Relaxed crystal structures

Ta3Ni3BP2 (P-62m), relaxed in r2SCAN:
{"group": "P-62m", "cell": {"a": 5.95, "c": 3.59}, "sites": [["Ta", "3g", 0.6043, 0, 0.5], ["Ni", "3f", 0.2484, 0, 0], ["P", "2c", "1/3", "2/3", 0], ["B", "1b", 0, 0, 0.5]]}

Ta3Ni3BP2 (P-6), relaxed in r2SCAN:
{"group": "P-6", "cell": {"a": 5.994, "c": 3.538}, "sites": [["Ta", "3k", 0.5782, 0.978, 0.5], ["Ni", "3j", 0.2581, 0.9977, 0], ["B", "1c", "1/3", "2/3", 0], ["P", "1e", "2/3", "1/3", 0], ["P", "1b", 0, 0, 0.5]]}

W3Ni3BP2 (P-6), relaxed in r2SCAN:
{"group": "P-6", "cell": {"a": 5.723, "c": 3.669}, "sites": [["W", "3k", 0.5743, 0.9837, 0.5], ["Ni", "3j", 0.2536, 0.9925, 0], ["B", "1c", "1/3", "2/3", 0], ["P", "1e", "2/3", "1/3", 0], ["P", "1b", 0, 0, 0.5]]}

Ta3Ni3BP2 (P-62m), relaxed in r2SCAN:
{"group": "P-62m", "cell": {"a": 5.974, "c": 7.11}, "sites": [["Ta", "6i", 0.587, 0, 0.2293], ["Ni", "3f", 0.2561, 0, 0], ["Ni", "3g", 0.2583, 0, 0.5], ["B", "2c", "1/3", "2/3", 0], ["P", "2d", "1/3", "2/3", 0.5], ["P", "2e", 0, 0, 0.2497]]}

Ta7Ni7B2P5 (Amm2), relaxed in r2SCAN:
{"group": "Amm2", "cell": {"a": 3.502, "b": 24.299, "c": 6.041}, "sites": [["Ta", "2b", 0.5, 0, 0.587], ["Ta", "4e", 0.5, 0.0844, 0.2245], ["Ta", "4e", 0.5, 0.1255, 0.6991], ["Ta", "4d", 0, 0.2255, 0.7545], ["Ni", "2a", 0, 0, 0.269], ["Ni", "4d", 0, 0.0533, 0.8651], ["Ni", "4d", 0, 0.1568, 0.3855], ["Ni", "4e", 0.5, 0.1959, 0.083], ["B", "4d", 0, 0.0689, 0.5051], ["P", "2b", 0.5, 0, 0.0013], ["P", "4d", 0, 0.1401, 0.008], ["P", "4e", 0.5, 0.2135, 0.4489]]}

ReNiP (Pnma), relaxed in r2SCAN:
{"group": "Pnma", "cell": {"a": 5.529, "b": 3.769, "c": 6.85}, "sites": [["Re", "4c", 0.0206, 0.25, 0.6702], ["Ni", "4c", 0.135, 0.25, 0.0703], ["P", "4c", 0.7468, 0.25, 0.1212]]}

Ni3BP (Pnma), relaxed in r2SCAN:
{"group": "Pnma", "cell": {"a": 5.402, "b": 3.3, "c": 11.239}, "sites": [["Ni", "4c", 0.018, 0.25, 0.4071], ["Ni", "4c", 0.1664, 0.25, 0.7814], ["Ni", "4c", 0.8694, 0.25, 0.9445], ["P", "4c", 0.1256, 0.25, 0.1931], ["B", "4c", 0.2632, 0.25, 0.9551]]}

Co3Ni3BP2 (P-62m), relaxed in r2SCAN:
{"group": "P-62m", "cell": {"a": 5.696, "c": 3.178}, "sites": [["Ni", "3g", 0.6119, 0, 0.5], ["Co", "3f", 0.2515, 0, 0], ["P", "2c", "1/3", "2/3", 0], ["B", "1b", 0, 0, 0.5]]}
